Relaxed structures from a DFT study of CH3I adsorbed on Si/Ti-terminated Ti5Si3(0001)

They can include metastable forms and reference structures, such as a clean host or a free molecule. Learned potentials proposed many of the starting structures, and made any amorphous part.

A slab (CH3ISi36Ti54, net moment 0.7 μB), relaxed in rev-vdW-DF2 with the first 48 atoms held:
95
Lattice="12.894 0 0 -6.447 11.1665 0 0 0 25" pbc="T T F"
Si 6.447 0.807 6
Si 2.525 1.458 6
Si 10.369 1.458 6
Ti 0 1.858 6
Ti 4.838 2.793 6
Ti 8.056 2.793 6
Si 0 4.529 6
Si 3.922 5.18 6
Si 8.972 5.18 6
Ti 6.447 5.58 6
Ti -1.609 6.515 6
Ti 1.609 6.515 6
Si 6.447 8.251 6
Si -2.525 8.902 6
Si 2.525 8.902 6
Ti 0 9.303 6
Ti -4.838 10.237 6
Ti 4.838 10.237 6
Ti 4.298 0 7.276
Ti 8.596 0 7.276
Ti -2.149 3.722 7.276
Ti 2.149 3.722 7.276
Ti -4.298 7.444 7.276
Ti 4.298 7.444 7.276
Ti 1.609 0.929 8.552
Ti 11.285 0.929 8.552
Ti 6.447 1.864 8.552
Si 3.922 2.264 8.552
Si 8.972 2.264 8.552
Si 0 2.915 8.552
Ti 4.838 4.651 8.552
Ti 8.056 4.651 8.552
Ti 0 5.586 8.552
Si -2.525 5.987 8.552
Si 2.525 5.987 8.552
Si 6.447 6.637 8.552
Ti -1.609 8.373 8.552
Ti 1.609 8.373 8.552
Ti 6.447 9.308 8.552
Si -3.922 9.709 8.552
Si 3.922 9.709 8.552
Si 0 10.36 8.552
Ti 4.298 0 9.829
Ti 8.596 0 9.829
Ti -2.149 3.722 9.829
Ti 2.149 3.722 9.829
Ti -4.298 7.444 9.829
Ti 4.298 7.444 9.829
Ti -1.58 6.532 11.038
Ti 4.883 10.264 11.047
Si 6.454 0.749 11.134
Si 2.56 1.478 11.089
Si 10.357 1.467 11.069
Ti 0.011 1.821 11.075
Ti 4.875 2.815 11.089
Ti 8.04 2.801 11.084
Si -0.003 4.492 11.11
Si 3.874 5.216 11.135
Si 9.017 5.206 11.136
Ti 6.445 5.561 11.085
Ti 1.562 6.53 11.054
Si 6.449 8.237 11.069
Si -2.559 8.918 11.11
Ti -0.011 9.255 11.056
Ti -4.865 10.266 11.074
Si 2.531 8.906 11.154
Ti 4.267 0.011 12.537
Ti 8.686 -0.001 12.527
Ti 2.142 3.688 12.537
Ti 10.759 3.667 12.537
Ti 4.343 7.522 12.527
Ti 8.554 7.482 12.537
Ti 11.346 0.866 13.421
Ti 6.423 9.394 13.422
Ti 1.652 0.953 13.491
Ti 6.461 1.859 13.494
Ti 8.025 4.632 13.481
Ti 4.839 4.666 13.494
Ti -0.006 5.567 13.505
Si -2.574 5.958 13.494
Si 2.552 5.99 13.519
Ti -1.628 8.377 13.503
Si 0.017 10.382 13.521
Si 3.975 2.295 13.692
Si 8.949 2.27 13.697
Si 0.002 2.884 13.688
Si 6.441 6.613 13.698
Ti 1.731 8.443 13.736
Si -3.947 9.726 13.685
Si 3.925 9.71 13.918
C 2.912 9.125 15.617
I -0.206 7.326 15.712
H 2.889 8.056 15.899
H 1.971 9.636 15.896
H 3.692 9.58 16.246

A slab (CH3ISi36Ti54, net moment 1.5 μB), relaxed in rev-vdW-DF2 with the first 48 atoms held:
95
Lattice="12.894 0 0 -6.447 11.1665 0 0 0 25" pbc="T T F"
Si 6.447 0.807 6
Si 2.525 1.458 6
Si 10.369 1.458 6
Ti 0 1.858 6
Ti 4.838 2.793 6
Ti 8.056 2.793 6
Si 0 4.529 6
Si 3.922 5.18 6
Si 8.972 5.18 6
Ti 6.447 5.58 6
Ti -1.609 6.515 6
Ti 1.609 6.515 6
Si 6.447 8.251 6
Si -2.525 8.902 6
Si 2.525 8.902 6
Ti 0 9.303 6
Ti -4.838 10.237 6
Ti 4.838 10.237 6
Ti 4.298 0 7.276
Ti 8.596 0 7.276
Ti -2.149 3.722 7.276
Ti 2.149 3.722 7.276
Ti -4.298 7.444 7.276
Ti 4.298 7.444 7.276
Ti 1.609 0.929 8.552
Ti 11.285 0.929 8.552
Ti 6.447 1.864 8.552
Si 3.922 2.264 8.552
Si 8.972 2.264 8.552
Si 0 2.915 8.552
Ti 4.838 4.651 8.552
Ti 8.056 4.651 8.552
Ti 0 5.586 8.552
Si -2.525 5.987 8.552
Si 2.525 5.987 8.552
Si 6.447 6.637 8.552
Ti -1.609 8.373 8.552
Ti 1.609 8.373 8.552
Ti 6.447 9.308 8.552
Si -3.922 9.709 8.552
Si 3.922 9.709 8.552
Si 0 10.36 8.552
Ti 4.298 0 9.829
Ti 8.596 0 9.829
Ti -2.149 3.722 9.829
Ti 2.149 3.722 9.829
Ti -4.298 7.444 9.829
Ti 4.298 7.444 9.829
Ti 4.88 2.818 11.025
Si 6.448 0.775 11.121
Si 2.576 1.487 11.134
Si 10.335 1.477 11.108
Ti 0.004 1.829 11.083
Ti 8.032 2.814 11.052
Si -0.005 4.503 11.079
Si 3.894 5.198 11.123
Si 9.003 5.198 11.088
Ti 6.452 5.549 11.054
Ti -1.582 6.532 11.075
Ti 1.579 6.533 11.085
Si 6.447 8.212 11.107
Si -2.551 8.911 11.079
Si 2.551 8.917 11.089
Ti 0 9.268 11.087
Ti -4.861 10.256 11.081
Ti 4.867 10.255 11.089
Ti -2.135 3.736 12.535
Ti 2.096 3.761 12.532
Ti -4.281 7.448 12.535
Ti 4.277 7.459 12.545
Ti -2.139 11.103 12.532
Ti 2.149 11.14 12.545
Ti 8.033 4.637 13.442
Ti 1.562 0.901 13.462
Ti 11.268 0.939 13.482
Ti 6.422 1.902 13.534
Si 3.839 2.217 13.472
Ti 4.854 4.611 13.537
Ti -0.003 5.578 13.465
Ti -1.618 8.374 13.465
Ti 1.634 8.388 13.483
Ti 6.448 9.29 13.481
Si 8.959 2.269 13.607
Si 6.444 6.622 13.61
Si -0.011 2.875 13.704
Si -2.501 6 13.675
Si 2.503 6.006 13.691
Si -3.962 9.719 13.7
Si 3.965 9.734 13.701
Si 0.006 10.33 13.695
I 5.972 3.446 15.859
H 4.313 1.414 16.792
H 3.4 2.995 16.828
C 4.31 2.46 17.11
H 4.598 2.602 18.156

A slab (CH3ISi36Ti54, net moment 4.3 μB), relaxed in rev-vdW-DF2 with the first 48 atoms held:
95
Lattice="12.894 0 0 -6.447 11.1665 0 0 0 25" pbc="T T F"
Si 6.447 0.807 6
Si 2.525 1.458 6
Si 10.369 1.458 6
Ti 0 1.858 6
Ti 4.838 2.793 6
Ti 8.056 2.793 6
Si 0 4.529 6
Si 3.922 5.18 6
Si 8.972 5.18 6
Ti 6.447 5.58 6
Ti -1.609 6.515 6
Ti 1.609 6.515 6
Si 6.447 8.251 6
Si -2.525 8.902 6
Si 2.525 8.902 6
Ti 0 9.303 6
Ti -4.838 10.237 6
Ti 4.838 10.237 6
Ti 4.298 0 7.276
Ti 8.596 0 7.276
Ti -2.149 3.722 7.276
Ti 2.149 3.722 7.276
Ti -4.298 7.444 7.276
Ti 4.298 7.444 7.276
Ti 1.609 0.929 8.552
Ti 11.285 0.929 8.552
Ti 6.447 1.864 8.552
Si 3.922 2.264 8.552
Si 8.972 2.264 8.552
Si 0 2.915 8.552
Ti 4.838 4.651 8.552
Ti 8.056 4.651 8.552
Ti 0 5.586 8.552
Si -2.525 5.987 8.552
Si 2.525 5.987 8.552
Si 6.447 6.637 8.552
Ti -1.609 8.373 8.552
Ti 1.609 8.373 8.552
Ti 6.447 9.308 8.552
Si -3.922 9.709 8.552
Si 3.922 9.709 8.552
Si 0 10.36 8.552
Ti 4.298 0 9.829
Ti 8.596 0 9.829
Ti -2.149 3.722 9.829
Ti 2.149 3.722 9.829
Ti -4.298 7.444 9.829
Ti 4.298 7.444 9.829
Ti 8.018 2.816 11.047
Ti -4.869 10.255 11.038
Si 6.448 0.789 11.076
Si 2.558 1.474 11.106
Si 10.371 1.456 11.128
Ti 0.014 1.813 11.059
Ti 4.865 2.821 11.077
Si -0.009 4.474 11.131
Si 3.885 5.201 11.094
Si 8.988 5.188 11.076
Ti 6.437 5.543 11.077
Ti -1.593 6.526 11.08
Ti 1.571 6.537 11.087
Si 6.45 8.214 11.106
Si -2.571 8.929 11.135
Si 2.568 8.937 11.131
Ti -0.001 9.283 11.08
Ti 4.883 10.248 11.059
Ti 4.332 0.041 12.535
Ti 8.577 0.092 12.53
Ti 2.174 3.727 12.541
Ti 10.656 3.692 12.53
Ti 4.306 7.42 12.541
Ti 8.577 7.394 12.535
Ti 6.466 1.947 13.424
Ti 7.995 4.593 13.424
Ti 1.629 0.934 13.5
Ti 4.794 4.676 13.495
Ti -0.015 5.582 13.488
Ti -1.574 8.353 13.477
Ti 1.604 8.387 13.488
Ti 6.452 9.288 13.5
Si -3.873 9.68 13.499
Si -0.02 2.936 13.553
Si 3.893 9.715 13.552
Ti 11.213 0.969 13.669
Si 3.947 2.282 13.691
Si -2.507 5.983 13.676
Si 2.474 6.016 13.684
Si 6.444 6.606 13.691
Si 0.012 10.347 13.677
Si 8.982 2.259 13.988
C 9.796 1.781 15.704
I -6.235 11.044 15.703
H 10.751 1.198 15.766
H 9.074 1.162 16.256
H 10.01 2.71 16.253

A slab (CH3ISi36Ti54, net moment 3.7 μB), relaxed in rev-vdW-DF2 with the first 48 atoms held:
95
Lattice="12.894 0 0 -6.447 11.1665 0 0 0 25" pbc="T T F"
Si 6.447 0.807 6
Si 2.525 1.458 6
Si 10.369 1.458 6
Ti 0 1.858 6
Ti 4.838 2.793 6
Ti 8.056 2.793 6
Si 0 4.529 6
Si 3.922 5.18 6
Si 8.972 5.18 6
Ti 6.447 5.58 6
Ti -1.609 6.515 6
Ti 1.609 6.515 6
Si 6.447 8.251 6
Si -2.525 8.902 6
Si 2.525 8.902 6
Ti 0 9.303 6
Ti -4.838 10.237 6
Ti 4.838 10.237 6
Ti 4.298 0 7.276
Ti 8.596 0 7.276
Ti -2.149 3.722 7.276
Ti 2.149 3.722 7.276
Ti -4.298 7.444 7.276
Ti 4.298 7.444 7.276
Ti 1.609 0.929 8.552
Ti 11.285 0.929 8.552
Ti 6.447 1.864 8.552
Si 3.922 2.264 8.552
Si 8.972 2.264 8.552
Si 0 2.915 8.552
Ti 4.838 4.651 8.552
Ti 8.056 4.651 8.552
Ti 0 5.586 8.552
Si -2.525 5.987 8.552
Si 2.525 5.987 8.552
Si 6.447 6.637 8.552
Ti -1.609 8.373 8.552
Ti 1.609 8.373 8.552
Ti 6.447 9.308 8.552
Si -3.922 9.709 8.552
Si 3.922 9.709 8.552
Si 0 10.36 8.552
Ti 4.298 0 9.829
Ti 8.596 0 9.829
Ti -2.149 3.722 9.829
Ti 2.149 3.722 9.829
Ti -4.298 7.444 9.829
Ti 4.298 7.444 9.829
Ti 4.883 2.819 11.048
Ti 4.867 10.255 11.038
Si 6.449 0.792 11.069
Si 10.335 1.474 11.109
Ti -0.01 1.81 11.056
Ti 8.028 2.821 11.074
Si 0.007 4.471 11.133
Si 3.91 5.189 11.069
Si 9.006 5.2 11.088
Ti 6.458 5.544 11.076
Ti -1.572 6.537 11.089
Ti 1.592 6.524 11.084
Si 6.444 8.215 11.109
Si -2.573 8.938 11.134
Si 2.569 8.928 11.135
Ti -0.002 9.283 11.086
Ti -4.885 10.253 11.055
Si 2.532 1.462 11.155
Ti 8.554 0.038 12.537
Ti 4.343 0.076 12.527
Ti 2.238 3.723 12.527
Ti 10.714 3.734 12.537
Ti 4.311 7.389 12.537
Ti 8.589 7.41 12.537
Ti 6.423 1.946 13.424
Ti 4.896 4.589 13.423
Ti 11.265 0.933 13.503
Si 0.016 2.937 13.522
Ti 8.1 4.676 13.491
Ti 0.014 5.581 13.492
Ti -1.609 8.389 13.493
Ti 1.579 8.355 13.48
Ti 6.44 9.289 13.505
Si -3.896 9.711 13.52
Si 3.874 9.681 13.495
Ti 1.729 0.998 13.734
Si 8.946 2.281 13.686
Si -2.472 6.017 13.693
Si 2.502 5.993 13.699
Si 6.449 6.605 13.688
Si -0.006 10.335 13.7
Si 3.925 2.266 13.912
C 2.914 1.682 15.612
I 6.245 11.051 15.711
H 2.889 0.613 15.896
H 1.976 2.196 15.895
H 3.699 2.135 16.238

A slab (CH3ISi36Ti54, net moment 1.3 μB), relaxed in rev-vdW-DF2 with the first 48 atoms held:
95
Lattice="12.894 0 0 -6.447 11.1665 0 0 0 25" pbc="T T F"
Si 6.447 0.807 6
Si 2.525 1.458 6
Si 10.369 1.458 6
Ti 0 1.858 6
Ti 4.838 2.793 6
Ti 8.056 2.793 6
Si 0 4.529 6
Si 3.922 5.18 6
Si 8.972 5.18 6
Ti 6.447 5.58 6
Ti -1.609 6.515 6
Ti 1.609 6.515 6
Si 6.447 8.251 6
Si -2.525 8.902 6
Si 2.525 8.902 6
Ti 0 9.303 6
Ti -4.838 10.237 6
Ti 4.838 10.237 6
Ti 4.298 0 7.276
Ti 8.596 0 7.276
Ti -2.149 3.722 7.276
Ti 2.149 3.722 7.276
Ti -4.298 7.444 7.276
Ti 4.298 7.444 7.276
Ti 1.609 0.929 8.552
Ti 11.285 0.929 8.552
Ti 6.447 1.864 8.552
Si 3.922 2.264 8.552
Si 8.972 2.264 8.552
Si 0 2.915 8.552
Ti 4.838 4.651 8.552
Ti 8.056 4.651 8.552
Ti 0 5.586 8.552
Si -2.525 5.987 8.552
Si 2.525 5.987 8.552
Si 6.447 6.637 8.552
Ti -1.609 8.373 8.552
Ti 1.609 8.373 8.552
Ti 6.447 9.308 8.552
Si -3.922 9.709 8.552
Si 3.922 9.709 8.552
Si 0 10.36 8.552
Ti 4.298 0 9.829
Ti 8.596 0 9.829
Ti -2.149 3.722 9.829
Ti 2.149 3.722 9.829
Ti -4.298 7.444 9.829
Ti 4.298 7.444 9.829
Ti 0 9.254 11.027
Si 6.447 0.748 11.133
Si 2.545 1.475 11.079
Si 10.348 1.476 11.079
Ti -0.001 1.826 11.076
Ti 4.865 2.805 11.083
Ti 8.028 2.805 11.081
Si 0 4.492 11.087
Si 3.888 5.2 11.108
Si 9.006 5.2 11.108
Ti 6.447 5.547 11.089
Ti -1.579 6.526 11.052
Ti 1.579 6.526 11.051
Si 6.447 8.221 11.088
Si -2.554 8.918 11.125
Si 2.553 8.917 11.123
Ti -4.869 10.255 11.085
Ti 4.868 10.255 11.087
Ti 4.239 0.026 12.532
Ti 8.655 0.023 12.532
Ti 2.143 3.702 12.534
Ti 10.751 3.704 12.534
Ti 4.322 7.459 12.545
Ti 8.572 7.457 12.545
Ti 0 5.614 13.439
Ti 1.616 0.936 13.465
Ti 11.278 0.936 13.465
Ti 6.447 1.919 13.459
Ti 4.821 4.661 13.482
Ti 8.072 4.66 13.481
Ti -1.568 8.38 13.541
Ti 1.565 8.377 13.539
Ti 6.447 9.279 13.483
Si 0 10.452 13.476
Si -2.514 5.996 13.606
Si 2.514 5.995 13.604
Si 3.952 2.295 13.703
Si 8.943 2.294 13.7
Si 0 2.887 13.676
Si 6.447 6.588 13.702
Si -3.951 9.719 13.692
Si 3.951 9.719 13.696
I 0 7.95 15.856
H 0.039 10.646 16.488
C 0.003 9.817 17.2
H 0.9 9.734 17.818
H -0.929 9.771 17.769
